Relaxed structures from a DFT study of these cases:
- a Si dangling bond (backed by three Si) with added OH near the interface of HfO2 on Si(001)
- a Si dangling bond (backed by three Si) near the interface of HfO2 on Si(001)

They can include metastable forms and reference structures, such as a clean host or a free molecule. Learned potentials proposed many of the starting structures, and made any amorphous part.

A periodic cell (H4Hf39O91Si104), relaxed in r2SCAN:
238
Lattice="10.8885 0 0 0 10.8885 0 -0.3885 -0.5417 31.6355" pbc="T T T"
O 1.324 9.336 0.156
O 1.19 4.137 0.269
Si 7.636 8.367 0.379
Si 0.155 10.467 0.401
Si 5.357 10.696 0.423
Si 2.399 3.057 0.542
Si 10.864 5.175 0.648
Si 7.443 3.164 0.729
Si 5.826 4.958 0.721
Si 2.388 8.205 0.679
Si 1.23 1.299 1.675
Si 9.322 9.462 1.689
Si 6.534 1.322 1.834
Si 9.301 4.009 1.92
Si 3.971 4.09 1.921
Si 6.693 6.78 1.89
Si 3.925 9.486 1.87
Si 1.137 6.733 1.961
Si 8.01 -0.034 3.103
Si 10.723 2.588 3.14
Si 2.549 0.001 3.167
Si 5.28 8.111 3.22
Si 10.625 8.137 3.193
Si 5.216 2.643 3.274
Si 2.583 5.429 3.264
Si 8.049 5.456 3.288
Si 9.351 1.288 4.534
Si 1.189 4.002 4.522
Si 1.154 9.509 4.509
Si 6.663 9.502 4.519
Si 3.872 1.302 4.619
Si 6.625 4.049 4.564
Si 3.909 6.791 4.614
Si 9.381 6.79 4.646
Si 5.289 -0.055 5.91
Si 10.697 -0.052 5.914
Si 2.523 2.681 5.944
Si 8.002 2.675 5.896
Si 5.267 5.402 5.941
Si 10.756 5.386 5.92
Si 2.516 8.156 5.908
Si 7.985 8.154 5.936
Si 1.159 1.317 7.279
Si 6.638 1.318 7.277
Si 3.899 4.042 7.302
Si 9.364 4.037 7.256
Si 1.202 6.763 7.294
Si 6.63 6.781 7.279
Si 3.905 9.488 7.261
Si 9.35 9.491 7.305
Si 2.548 -0.035 8.609
Si 5.274 2.675 8.646
Si 10.707 2.688 8.635
Si 8.01 5.414 8.602
Si 5.248 8.122 8.628
Si 10.711 8.117 8.649
Si 7.988 -0.037 8.662
Si 2.555 5.41 8.672
Si 3.884 1.312 9.995
Si 9.358 1.341 10.004
Si 1.175 4.035 10.015
Si 6.656 4.069 9.967
Si 9.352 6.743 10.006
Si 3.933 6.764 10.027
Si 1.21 9.49 9.977
Si 6.593 9.48 10
Si -0.133 -0.017 11.325
Si 8.014 2.738 11.34
Si 7.937 8.077 11.333
Si 5.227 -0.045 11.365
Si 2.54 2.673 11.374
Si 5.303 5.385 11.369
Si 10.716 5.394 11.388
Si 2.561 8.14 11.354
Si 6.576 1.416 12.623
Si 9.336 9.486 12.559
Si 3.931 4.021 12.716
Si 1.236 6.756 12.705
Si 1.191 1.326 12.772
Si 9.362 4.049 12.786
Si 6.629 6.718 12.787
Si 3.886 9.477 12.773
Si 7.985 0.034 13.805
Si 10.661 8.127 13.915
Si 5.263 2.682 14.131
Si 2.637 5.401 14.085
Si 5.229 8.073 14.118
Si 2.546 -0.023 14.159
Si -0.128 2.716 14.162
Si 7.993 5.361 14.197
Si 6.687 9.575 15.148
Si 9.24 1.308 15.299
Si 1.093 9.429 15.339
Si 9.472 6.751 15.403
Si 1.307 4.08 15.516
Si 3.956 1.286 15.568
Si 6.593 4.011 15.598
Si 3.936 6.716 15.606
Si 8.129 8.334 16.431
Si 1.984 7.659 16.563
Si 10.337 10.593 16.551
Si 5.553 -0.041 16.748
Si 0.354 5.871 16.709
Si 7.676 2.278 16.781
Si 2.913 2.957 16.892
Si 5.151 5.197 17.098
O 9.192 9.479 17.198
O 6.63 1.09 17.32
O 7.007 7.643 17.342
O 4.03 4.021 17.554
O 10.617 0.414 18.014
H 8.373 2.823 17.973
O 5.019 9.86 17.968
O 2.201 8.329 18.052
O 0.02 5.456 18.239
O 2.356 2.329 18.296
O 5.744 5.746 18.528
H 2.842 7.822 18.624
Hf 6.007 7.999 19.045
Hf 9.246 10.237 19.31
O 7.733 8.987 19.422
Hf 0.988 1.425 19.473
O 3.952 7.806 19.633
O 1.659 10.379 19.644
Hf 3.653 9.994 19.681
O 10.565 2.864 19.792
O 8.582 6.165 19.849
O 8.076 0.892 19.872
O 4.318 1.034 19.923
O 5.967 2.999 20.027
Hf 10.12 4.883 19.969
Hf 3.942 3.153 20.231
O 10.121 8.755 20.322
Hf 6.825 4.954 20.445
O 2.486 4.552 20.508
O 8.5 3.79 20.649
O 5.469 9.7 20.605
O 10.459 0.398 20.791
Hf 6.244 0.865 20.769
O 6.528 7.123 20.759
O 2.089 1.983 21.083
O 4.82 5.038 21.075
Hf 3.335 6.578 21.205
Hf 8.39 7.855 21.185
Hf 9.194 2.021 21.378
Hf 0.865 9.588 21.49
O 0.347 5.285 21.554
O 1.526 7.649 21.605
O 2.984 10.039 21.648
O 7.597 9.908 21.898
O 7.297 1.934 22.171
O 4.075 2.849 22.259
Hf 1.645 3.801 22.297
O 9.141 6.355 22.426
O 4.435 7.633 22.369
O 6.908 4.947 22.499
O 5.245 0.449 22.646
O -0.239 2.826 22.569
Hf 3.198 0.852 22.753
Hf 5.686 9.109 22.76
O 10.179 8.744 22.871
O 3.041 5.398 22.965
Hf 0.161 6.772 23.018
Hf 5.039 4.503 23.246
O 1.081 -0.235 23.258
O 7.415 7.969 23.255
O 9.202 0.775 23.415
O 2.033 2.255 23.687
Hf 8.611 9.755 23.73
Hf 7.837 6.013 24.023
Hf 0.201 1.477 24.096
Hf 6.796 1.481 24.088
O 0.86 5.039 24.073
O 6.058 3.256 24.411
O 1.647 7.719 24.367
O 3.299 -0.255 24.504
O 5.727 5.987 24.526
O 6.663 10.352 24.456
O 4.962 8.589 24.765
O 9.936 6.659 24.852
Hf 2.623 5.971 24.973
O 3.683 4.218 25.121
O 8.55 4.426 25.218
Hf 1.663 9.569 25.285
O 0.25 2.856 25.55
O 5.119 1.35 25.578
O 8.865 9.616 25.716
O 0.72 0.393 25.799
O 7.997 1.504 25.773
Hf 10.514 4.801 25.779
O 7.649 7.047 25.85
Hf 4.794 10.281 25.896
Hf 5.671 7.255 26.106
Hf 4.367 2.971 26.455
O 3.66 6.825 26.506
O 1.413 5.644 26.565
Hf 9.407 7.77 26.583
O 0.351 8.703 26.745
Hf 7.786 3.285 26.834
O 3.061 9.485 26.794
O 5.927 4.179 26.909
O 6.231 9.201 27.06
Hf 8.008 -0.135 27.318
Hf 0.47 1.822 27.371
O 2.493 2.689 27.368
O 9.763 3.375 27.359
O 9.89 5.989 27.518
O 4.494 0.337 27.938
O 9.818 0.491 27.877
O 7.088 1.7 28.019
Hf 2.33 6.663 28.137
O 6.117 6.73 28.119
O 8.895 8.895 28.227
O 1.433 0.217 28.556
O 7.824 4.322 28.742
O 3.668 5.284 28.699
Hf -0.069 9.717 28.701
O 4.726 2.949 28.781
Hf 3.127 9.931 28.813
Hf 5.856 4.888 28.886
Hf 10.07 4.619 29.025
O 1.646 8.464 29.012
O 0.514 2.972 29.103
O 6.936 -0.443 29.201
Hf 2.487 3.621 29.177
O 1.189 5.367 29.197
O 4.384 8.444 29.247
Hf 6.368 8.478 29.184
Hf 5.637 1.165 29.288
O 7.491 7.344 30.489
O 10.204 10.238 30.523
O 4.424 -0.041 30.647
O 2.771 2.41 30.744
O 5.363 4.858 30.803
H 7.262 2.288 30.882
O 9.758 5.109 30.921
H 2.652 6.985 31.159
O 6.087 9.006 31.575

A periodic cell (H4Hf39O91Si104), relaxed in r2SCAN:
238
Lattice="10.8885 0 0 0 10.8885 0 -0.3885 -0.5417 31.6355" pbc="T T T"
O 1.325 9.336 0.154
O 1.192 4.136 0.27
Si 7.636 8.372 0.377
Si 0.161 10.472 0.396
Si 5.357 10.701 0.421
Si 2.41 3.066 0.532
Si 10.872 5.181 0.648
Si 7.443 3.17 0.726
Si 5.827 4.966 0.715
Si 2.39 8.208 0.681
Si 1.238 1.305 1.669
Si 9.324 9.468 1.685
Si 6.534 1.327 1.834
Si 9.303 4.015 1.915
Si 3.974 4.098 1.922
Si 6.694 6.785 1.889
Si 3.926 9.49 1.872
Si 1.141 6.737 1.966
Si 8.011 -0.03 3.102
Si 10.725 2.591 3.135
Si 2.549 0.005 3.168
Si 5.279 8.113 3.221
Si 10.625 8.142 3.193
Si 5.216 2.648 3.275
Si 2.585 5.432 3.268
Si 8.049 5.459 3.286
Si 9.352 1.292 4.533
Si 1.188 4.003 4.523
Si 1.153 9.512 4.513
Si 6.663 9.505 4.52
Si 3.872 1.305 4.619
Si 6.625 4.052 4.567
Si 3.909 6.795 4.62
Si 9.379 6.793 4.646
Si 5.287 -0.053 5.911
Si 10.695 -0.049 5.918
Si 2.521 2.683 5.946
Si 8.001 2.677 5.899
Si 5.266 5.404 5.947
Si 10.753 5.386 5.919
Si 2.513 8.159 5.916
Si 7.983 8.156 5.937
Si 1.158 1.319 7.283
Si 6.635 1.319 7.281
Si 3.896 4.042 7.307
Si 9.363 4.041 7.261
Si 1.195 6.76 7.298
Si 6.628 6.785 7.284
Si 3.904 9.493 7.268
Si 9.346 9.491 7.308
Si 2.545 -0.031 8.617
Si 10.705 2.69 8.64
Si 8.007 5.416 8.608
Si 5.246 8.124 8.636
Si 7.982 -0.04 8.667
Si 5.269 2.674 8.652
Si 2.548 5.407 8.678
Si 10.702 8.113 8.655
Si 3.88 1.315 10.01
Si 9.355 1.338 10.004
Si 1.171 4.033 10.03
Si 6.65 4.071 9.97
Si 9.342 6.744 10.022
Si 3.924 6.765 10.028
Si 1.208 9.483 9.977
Si 6.59 9.48 10.013
Si -0.139 -0.028 11.32
Si 8.009 2.735 11.335
Si 5.218 -0.049 11.379
Si 2.536 2.673 11.398
Si 5.29 5.387 11.368
Si 10.713 5.397 11.401
Si 2.556 8.139 11.362
Si 7.926 8.076 11.358
Si 6.571 1.42 12.622
Si 9.339 9.486 12.574
Si 3.924 4.04 12.736
Si 1.232 6.76 12.722
Si 1.187 1.296 12.774
Si 9.353 4.043 12.784
Si 6.592 6.72 12.803
Si 3.877 9.467 12.792
Si 7.977 0.035 13.805
Si 10.669 8.134 13.941
Si -0.135 2.689 14.14
Si 5.26 2.687 14.13
Si 2.636 5.426 14.119
Si 2.535 -0.048 14.188
Si 7.965 5.353 14.18
Si 5.193 8.065 14.168
Si 6.682 9.575 15.148
Si 9.234 1.306 15.299
Si 9.44 6.738 15.372
Si 1.107 9.397 15.414
Si 1.312 4.032 15.478
Si 3.965 1.282 15.561
Si 6.583 4.014 15.604
Si 3.883 6.741 15.714
Si 8.12 8.324 16.424
Si 0.271 5.757 16.642
Si 10.321 10.585 16.55
Si 5.566 -0.025 16.746
Si 1.838 7.558 16.697
Si 7.684 2.291 16.783
Si 2.918 2.943 16.883
Si 5.14 5.194 17.113
O 9.178 9.469 17.196
O 6.642 1.103 17.327
O 6.99 7.625 17.32
O 4.032 4 17.58
O 10.598 0.404 18.018
H 8.384 2.834 17.972
O 5.022 9.886 17.967
O -0.097 5.305 18.149
O 2.343 2.309 18.274
O 1.609 7.903 18.287
O 5.747 5.74 18.538
H 1.509 8.826 18.597
Hf 5.997 7.985 19.026
Hf 9.228 10.231 19.31
O 7.725 8.981 19.402
Hf 0.998 1.397 19.459
O 1.693 10.267 19.508
O 3.967 7.907 19.584
Hf 3.725 10.012 19.719
O 10.583 2.831 19.789
O 8.59 6.159 19.848
O 8.096 0.906 19.887
O 4.345 1.079 19.918
Hf 10.12 4.862 19.95
O 5.986 3.022 20.041
Hf 3.946 3.185 20.193
O 10.122 8.757 20.315
Hf 6.843 4.965 20.448
O 2.487 4.57 20.47
O 5.515 9.757 20.643
O 8.519 3.782 20.651
O 10.507 0.378 20.784
Hf 6.259 0.932 20.777
O 6.532 7.133 20.752
O 4.822 5.074 21.047
O 2.096 1.975 21.058
Hf 3.341 6.638 21.119
Hf 8.395 7.858 21.18
Hf 9.229 2.017 21.385
O 0.357 5.291 21.53
Hf 0.86 9.586 21.501
O 1.535 7.663 21.592
O 2.948 10.1 21.628
O 7.659 9.896 21.885
O 7.33 1.958 22.192
O 4.047 2.9 22.23
Hf 1.674 3.826 22.276
O 4.424 7.691 22.321
O 9.15 6.359 22.422
O 6.911 4.948 22.496
O 5.256 0.497 22.648
O -0.21 2.84 22.56
Hf 3.212 0.887 22.748
Hf 5.719 9.123 22.755
O 3.042 5.455 22.923
O 10.205 8.747 22.863
Hf 0.174 6.771 22.999
Hf 5.02 4.548 23.215
O 1.084 -0.234 23.275
O 7.429 7.972 23.252
O 9.245 0.782 23.399
O 2.051 2.277 23.679
Hf 8.638 9.772 23.721
Hf 7.85 6.016 24.021
Hf 0.224 1.498 24.095
Hf 6.796 1.504 24.102
O 0.876 5.053 24.058
O 1.649 7.746 24.348
O 5.972 3.255 24.4
O 6.693 10.369 24.422
O 3.317 -0.234 24.495
O 5.74 6.006 24.511
O 9.95 6.667 24.842
O 4.984 8.606 24.753
Hf 2.631 6.012 24.947
O 3.673 4.259 25.084
O 8.56 4.427 25.218
Hf 1.671 9.592 25.27
O 0.27 2.877 25.547
O 5.152 1.343 25.607
O 8.874 9.628 25.712
O 0.742 0.417 25.801
O 8.01 1.527 25.769
Hf 10.533 4.819 25.772
O 7.668 7.052 25.845
Hf 4.794 10.284 25.902
Hf 5.692 7.268 26.096
Hf 4.404 3.014 26.395
O 1.428 5.679 26.548
O 3.679 6.848 26.487
Hf 9.425 7.783 26.575
O 0.362 8.725 26.731
O 3.066 9.502 26.789
Hf 7.821 3.297 26.86
O 5.962 4.197 26.895
O 6.244 9.207 27.052
Hf 8.027 -0.128 27.32
O 2.532 2.705 27.34
Hf 0.501 1.839 27.366
O 9.797 3.396 27.364
O 9.911 6.005 27.515
O 4.512 0.327 27.947
O 9.837 0.509 27.868
O 7.116 1.706 28.027
Hf 2.362 6.686 28.122
O 6.136 6.739 28.109
O 8.915 8.909 28.22
O 1.451 0.233 28.557
O 7.845 4.332 28.748
O 3.7 5.297 28.671
Hf -0.054 9.732 28.693
O 4.754 2.959 28.767
Hf 3.138 9.943 28.818
Hf 5.877 4.897 28.883
Hf 10.12 4.64 29.025
O 1.653 8.475 29.003
O 0.557 2.989 29.095
O 6.948 -0.441 29.197
Hf 2.534 3.63 29.154
O 1.227 5.382 29.184
O 4.381 8.433 29.231
Hf 6.367 8.483 29.179
Hf 5.653 1.173 29.283
O 7.488 7.349 30.485
O 10.216 10.247 30.517
O 4.426 -0.042 30.641
O 2.793 2.432 30.738
O 5.363 4.866 30.797
H 7.263 2.29 30.881
O 9.783 5.126 30.916
H 2.656 6.988 31.162
O 6.085 9.01 31.572

A periodic cell (H4Hf39O91Si104), relaxed in r2SCAN:
238
Lattice="10.8885 0 0 0 10.8885 0 -0.3885 -0.5417 31.6355" pbc="T T T"
O 1.334 9.344 0.157
O 1.191 4.139 0.271
Si 7.639 8.371 0.384
Si 0.159 10.468 0.397
Si 5.361 10.698 0.426
Si 2.402 3.061 0.542
Si 10.865 5.178 0.645
Si 7.447 3.168 0.731
Si 5.829 4.962 0.72
Si 2.394 8.21 0.683
Si 1.231 1.305 1.675
Si 9.325 9.469 1.692
Si 6.535 1.328 1.837
Si 9.303 4.017 1.922
Si 3.973 4.098 1.923
Si 6.694 6.785 1.893
Si 3.928 9.492 1.876
Si 1.137 6.739 1.96
Si 8.014 -0.025 3.106
Si 10.726 2.597 3.143
Si 2.55 0.01 3.17
Si 5.283 8.118 3.225
Si 10.628 8.145 3.196
Si 5.218 2.652 3.277
Si 2.585 5.438 3.266
Si 8.051 5.465 3.291
Si 9.353 1.299 4.537
Si 1.19 4.013 4.527
Si 1.155 9.519 4.513
Si 6.665 9.512 4.524
Si 3.873 1.312 4.622
Si 6.626 4.058 4.568
Si 3.91 6.802 4.618
Si 9.382 6.8 4.65
Si 5.291 -0.043 5.914
Si 10.699 -0.04 5.918
Si 2.526 2.693 5.949
Si 8.004 2.687 5.901
Si 5.268 5.413 5.946
Si 10.759 5.398 5.926
Si 2.517 8.17 5.913
Si 7.988 8.166 5.941
Si 1.16 1.33 7.283
Si 6.639 1.331 7.284
Si 3.901 4.055 7.309
Si 9.365 4.051 7.263
Si 1.204 6.777 7.302
Si 6.631 6.794 7.284
Si 3.905 9.504 7.268
Si 9.351 9.504 7.311
Si 2.55 -0.015 8.618
Si 10.709 2.701 8.64
Si 8.011 5.429 8.61
Si 5.248 8.135 8.632
Si 7.989 -0.023 8.668
Si 5.277 2.69 8.655
Si 2.559 5.425 8.68
Si 10.712 8.134 8.658
Si 3.884 1.334 10.009
Si 9.359 1.356 10.011
Si 1.177 4.051 10.019
Si 6.657 4.086 9.977
Si 3.937 6.779 10.037
Si 9.353 6.76 10.015
Si 1.212 9.51 9.986
Si 6.591 9.495 10.003
Si -0.129 0.006 11.337
Si 8.016 2.754 11.348
Si 7.933 8.095 11.338
Si 5.227 -0.03 11.371
Si 2.543 2.704 11.39
Si 5.309 5.403 11.386
Si 10.719 5.408 11.393
Si 2.563 8.157 11.359
Si 6.573 1.435 12.627
Si 9.33 9.507 12.558
Si 3.931 4.054 12.744
Si 1.238 6.771 12.708
Si 1.193 1.358 12.786
Si 9.366 4.067 12.795
Si 6.636 6.736 12.806
Si 3.884 9.492 12.779
Si 7.987 0.057 13.808
Si 10.647 8.13 13.901
Si 5.259 2.694 14.141
Si 2.642 5.448 14.12
Si 5.231 8.095 14.132
Si 2.545 -0.003 14.161
Si -0.12 2.754 14.184
Si 8.009 5.377 14.216
Si 6.691 9.596 15.148
Si 9.241 1.335 15.301
Si 1.079 9.433 15.302
Si 9.495 6.767 15.428
Si 3.957 1.293 15.581
Si 6.596 4.021 15.601
Si 1.316 4.127 15.551
Si 3.955 6.756 15.659
Si 8.116 8.334 16.426
Si 10.321 10.598 16.534
Si 2.031 7.748 16.606
Si 5.561 -0.035 16.759
Si 7.677 2.292 16.791
Si 0.395 5.931 16.772
Si 2.913 2.964 16.905
Si 5.162 5.194 17.116
O 9.177 9.487 17.188
O 6.634 1.104 17.323
O 6.991 7.627 17.32
O 4.038 4.018 17.568
O 10.624 0.39 18.006
H 8.374 2.837 17.982
O 2.294 8.649 18.003
O 5.05 9.856 17.972
O 2.356 2.325 18.306
O 0.043 5.486 18.284
H 1.532 9.164 18.334
O 5.778 5.717 18.542
Hf 6.013 7.954 19.055
Hf 9.229 10.225 19.303
O 7.743 8.949 19.413
Hf 0.98 1.411 19.477
O 3.994 7.766 19.63
Hf 3.645 9.875 19.648
O 1.618 10.327 19.622
O 10.551 2.838 19.768
O 8.576 6.131 19.836
O 8.06 0.872 19.869
O 4.295 0.982 19.923
O 5.959 2.963 20.02
Hf 10.112 4.853 19.983
Hf 3.938 3.105 20.213
O 10.137 8.731 20.279
O 2.483 4.507 20.5
Hf 6.824 4.923 20.45
O 5.467 9.662 20.593
O 8.495 3.758 20.666
O 10.449 0.375 20.786
Hf 6.215 0.827 20.757
O 6.544 7.1 20.785
O 2.075 1.939 21.082
O 4.817 5.01 21.064
Hf 3.333 6.553 21.152
Hf 8.41 7.832 21.181
Hf 9.176 1.984 21.387
Hf 0.846 9.55 21.495
O 0.354 5.246 21.555
O 1.513 7.614 21.583
O 2.951 10.004 21.616
O 7.609 9.86 21.879
O 7.276 1.894 22.171
O 4.064 2.816 22.246
Hf 1.658 3.768 22.296
O 9.14 6.307 22.411
O 4.411 7.601 22.361
O 6.9 4.902 22.504
O 5.234 0.399 22.635
O -0.237 2.792 22.558
Hf 3.195 0.806 22.728
Hf 5.689 9.05 22.738
O 10.153 8.697 22.83
O 3.036 5.374 22.948
Hf 0.16 6.733 23.007
Hf 5.022 4.479 23.232
O 1.059 -0.286 23.269
O 7.422 7.934 23.26
O 9.2 0.747 23.401
O 2.035 2.208 23.678
Hf 8.603 9.729 23.722
Hf 7.834 5.979 24.016
Hf 0.2 1.449 24.09
Hf 6.778 1.452 24.088
O 0.861 5.009 24.067
O 6.013 3.22 24.42
O 1.633 7.696 24.351
O 6.671 10.322 24.438
O 3.296 -0.3 24.485
O 5.724 5.956 24.519
O 9.933 6.63 24.841
O 4.971 8.555 24.754
Hf 2.622 5.955 24.955
O 3.666 4.198 25.105
O 8.549 4.392 25.21
Hf 1.656 9.544 25.274
O 0.25 2.83 25.541
O 5.112 1.305 25.572
O 8.87 9.587 25.706
O 0.723 0.369 25.798
O 7.991 1.481 25.763
Hf 10.515 4.774 25.771
O 7.651 7.008 25.849
Hf 4.787 10.241 25.886
Hf 5.675 7.222 26.099
Hf 4.377 2.952 26.422
O 1.412 5.626 26.55
O 3.659 6.802 26.494
Hf 9.407 7.742 26.575
O 0.351 8.673 26.741
Hf 7.79 3.262 26.834
O 3.058 9.458 26.788
O 5.931 4.159 26.9
O 6.233 9.174 27.05
Hf 8.008 -0.159 27.308
Hf 0.476 1.798 27.363
O 2.503 2.665 27.352
O 9.768 3.35 27.355
O 9.893 5.962 27.511
O 4.494 0.307 27.934
O 9.819 0.466 27.866
O 7.09 1.677 28.011
Hf 2.326 6.641 28.121
O 6.117 6.708 28.117
O 8.895 8.869 28.219
O 1.433 0.194 28.552
O 7.824 4.299 28.738
O 3.67 5.267 28.688
Hf -0.07 9.694 28.694
O 4.729 2.928 28.774
Hf 3.127 9.907 28.806
Hf 5.855 4.865 28.881
Hf 10.078 4.596 29.02
O 1.646 8.439 29.006
O 0.523 2.949 29.095
O 6.94 -0.463 29.19
Hf 2.498 3.599 29.161
O 1.192 5.343 29.185
Hf 6.373 8.458 29.177
Hf 5.635 1.143 29.277
O 4.392 8.432 29.253
O 7.495 7.344 30.496
O 10.204 10.225 30.516
O 4.428 -0.044 30.648
O 2.775 2.41 30.746
O 5.366 4.853 30.799
H 7.27 2.289 30.887
O 9.763 5.102 30.912
H 2.66 6.988 31.166
O 6.091 9.008 31.584

A periodic cell (H4Hf39O91Si104), relaxed in HSE06:
238
Lattice="10.8885 0 0 0 10.8885 0 -0.3885 -0.5417 31.6355" pbc="T T T"
O 1.328 9.343 0.186
O 1.182 4.131 0.306
Si 7.634 8.381 0.401
Si 0.159 10.472 0.413
Si 5.365 10.709 0.445
Si 2.396 3.061 0.565
Si 5.829 4.96 0.742
Si 10.862 5.176 0.664
Si 2.388 8.214 0.712
Si 7.441 3.171 0.771
Si 1.227 1.304 1.694
Si 9.323 9.471 1.704
Si 6.532 1.326 1.867
Si 9.3 4.02 1.943
Si 3.97 4.094 1.939
Si 6.69 6.789 1.905
Si 3.926 9.499 1.891
Si 1.132 6.736 1.979
Si 8.012 -0.03 3.122
Si 2.546 0.008 3.184
Si 10.721 2.593 3.156
Si 5.276 8.116 3.234
Si 10.62 8.142 3.206
Si 5.21 2.648 3.293
Si 2.581 5.432 3.278
Si 8.044 5.466 3.301
Si 9.35 1.293 4.547
Si 1.187 4.005 4.533
Si 1.15 9.512 4.518
Si 6.662 9.505 4.53
Si 3.867 1.307 4.635
Si 6.622 4.055 4.573
Si 3.905 6.796 4.624
Si 9.375 6.796 4.659
Si 5.285 -0.054 5.916
Si 10.694 -0.05 5.921
Si 7.996 2.678 5.901
Si 5.262 5.405 5.948
Si 10.752 5.388 5.924
Si 2.509 8.159 5.914
Si 7.98 8.158 5.946
Si 2.517 2.685 5.954
Si 1.154 1.318 7.283
Si 6.633 1.32 7.28
Si 3.895 4.045 7.307
Si 9.359 4.04 7.258
Si 1.196 6.764 7.296
Si 6.624 6.783 7.283
Si 3.9 9.489 7.263
Si 9.345 9.493 7.31
Si 2.542 -0.035 8.607
Si 5.268 2.675 8.646
Si 10.699 2.688 8.633
Si 8.004 5.414 8.6
Si 5.241 8.122 8.627
Si 10.704 8.116 8.649
Si 7.981 -0.035 8.662
Si 2.548 5.41 8.672
Si 3.878 1.31 9.99
Si 9.351 1.341 10
Si 1.168 4.034 10.01
Si 6.649 4.068 9.961
Si 9.345 6.742 10.002
Si 3.925 6.764 10.023
Si 1.204 9.489 9.972
Si 6.586 9.48 9.994
Si 10.746 -0.02 11.316
Si 8.006 2.737 11.331
Si 2.553 8.139 11.346
Si 7.927 8.075 11.322
Si 5.219 -0.047 11.358
Si 2.53 2.668 11.363
Si 5.294 5.383 11.358
Si 10.708 5.392 11.38
Si 9.325 9.482 12.544
Si 6.57 1.415 12.609
Si 3.921 4.016 12.698
Si 1.227 6.753 12.692
Si 1.183 1.32 12.758
Si 9.354 4.046 12.775
Si 6.619 6.717 12.773
Si 3.877 9.474 12.762
Si 7.975 0.028 13.789
Si 10.651 8.124 13.897
Si 2.534 -0.03 14.145
Si -0.137 2.709 14.143
Si 5.253 2.68 14.109
Si 2.627 5.394 14.063
Si 5.218 8.068 14.104
Si 7.982 5.36 14.177
Si 6.675 9.572 15.133
Si 9.234 1.3 15.279
Si 1.082 9.418 15.324
Si 9.458 6.752 15.38
Si 3.949 1.284 15.541
Si 1.298 4.072 15.488
Si 6.581 4.011 15.572
Si 3.923 6.703 15.581
Si 8.121 8.337 16.415
Si 1.964 7.633 16.535
Si 10.329 10.585 16.539
Si 5.541 -0.038 16.729
Si 7.665 2.276 16.744
Si 0.333 5.853 16.676
Si 2.905 2.952 16.864
Si 5.139 5.193 17.077
O 9.182 9.478 17.185
O 6.62 1.095 17.282
O 7.002 7.658 17.334
O 4.019 4.016 17.518
H 8.36 2.817 17.937
O 10.615 0.399 18.003
O 2.166 8.28 18.028
O 5.008 9.881 17.96
O -0.011 5.435 18.201
O 2.34 2.314 18.256
O 5.729 5.746 18.503
H 2.831 7.818 18.597
Hf 6.005 8.001 19.037
Hf 9.246 10.232 19.302
O 7.736 8.979 19.424
Hf 0.995 1.421 19.457
O 3.947 7.83 19.621
O 1.67 10.377 19.634
Hf 3.667 10.009 19.692
O 10.571 2.858 19.787
O 8.08 0.883 19.877
O 4.327 1.047 19.941
O 8.59 6.158 19.862
O 5.97 3.002 20.05
Hf 10.125 4.875 19.951
Hf 3.949 3.163 20.25
O 10.116 8.76 20.328
O 2.495 4.565 20.512
Hf 6.832 4.952 20.454
O 8.509 3.786 20.637
O 5.478 9.71 20.605
O 6.53 7.113 20.738
O 10.469 0.398 20.774
Hf 6.251 0.871 20.78
O 2.097 1.998 21.066
O 4.825 5.043 21.08
Hf 3.343 6.589 21.202
Hf 8.386 7.851 21.181
Hf 9.204 2.019 21.367
O 0.343 5.285 21.545
Hf 0.866 9.59 21.484
O 1.528 7.652 21.605
O 2.98 10.051 21.645
O 7.596 9.903 21.907
O 7.315 1.925 22.181
O 4.066 2.863 22.267
Hf 1.645 3.808 22.293
O 9.144 6.366 22.435
O 4.443 7.645 22.36
O 6.912 4.947 22.503
O 5.246 0.457 22.65
O -0.234 2.821 22.562
Hf 3.195 0.857 22.752
Hf 5.692 9.116 22.769
O 10.189 8.748 22.874
O 3.045 5.414 22.963
Hf 0.162 6.775 23.015
Hf 5.039 4.515 23.25
O 1.093 -0.229 23.253
O 7.417 7.968 23.251
O 9.221 0.764 23.417
O 2.032 2.259 23.675
Hf 8.614 9.753 23.729
Hf 7.843 6.014 24.03
Hf 0.206 1.479 24.092
Hf 6.789 1.483 24.096
O 0.865 5.046 24.07
O 6.035 3.25 24.411
O 1.645 7.722 24.368
O 3.309 -0.256 24.502
O 5.743 5.988 24.532
O 6.667 10.354 24.451
O 4.974 8.587 24.772
O 9.939 6.653 24.854
Hf 2.62 5.978 24.97
O 3.688 4.234 25.116
O 8.555 4.424 25.231
Hf 1.669 9.575 25.28
O 5.123 1.346 25.594
O 0.252 2.854 25.55
O 8.863 9.609 25.716
O 0.732 0.399 25.793
O 7.989 1.503 25.779
Hf 10.519 4.799 25.781
O 7.658 7.048 25.853
Hf 4.8 10.277 25.899
Hf 5.682 7.253 26.114
Hf 4.376 2.981 26.444
O 3.664 6.823 26.506
O 1.419 5.647 26.564
Hf 9.419 7.77 26.58
O 0.352 8.715 26.74
O 3.067 9.49 26.789
Hf 7.801 3.28 26.854
O 5.941 4.164 26.923
O 6.232 9.188 27.064
Hf 8.025 -0.14 27.324
Hf 0.486 1.82 27.368
O 2.509 2.687 27.368
O 9.781 3.381 27.364
O 9.905 5.988 27.521
O 4.512 0.317 27.948
O 9.835 0.488 27.875
O 7.115 1.691 28.038
Hf 2.341 6.649 28.135
O 6.118 6.722 28.131
O 8.915 8.898 28.224
O 1.445 0.211 28.555
O 7.834 4.317 28.746
O 3.68 5.269 28.699
Hf -0.058 9.717 28.702
O 4.738 2.934 28.788
Hf 3.134 9.924 28.802
Hf 5.861 4.874 28.899
Hf 10.089 4.618 29.03
O 1.657 8.454 28.998
O 0.53 2.97 29.097
O 6.948 -0.456 29.196
Hf 2.5 3.61 29.184
O 1.208 5.354 29.199
Hf 6.367 8.473 29.19
Hf 5.654 1.152 29.29
O 4.39 8.449 29.262
O 7.484 7.361 30.513
O 10.225 10.234 30.531
O 4.452 -0.026 30.667
O 2.762 2.422 30.768
O 5.377 4.834 30.818
H 7.264 2.289 30.928
O 9.776 5.099 30.926
H 2.651 6.996 31.193
O 6.091 9.019 31.609
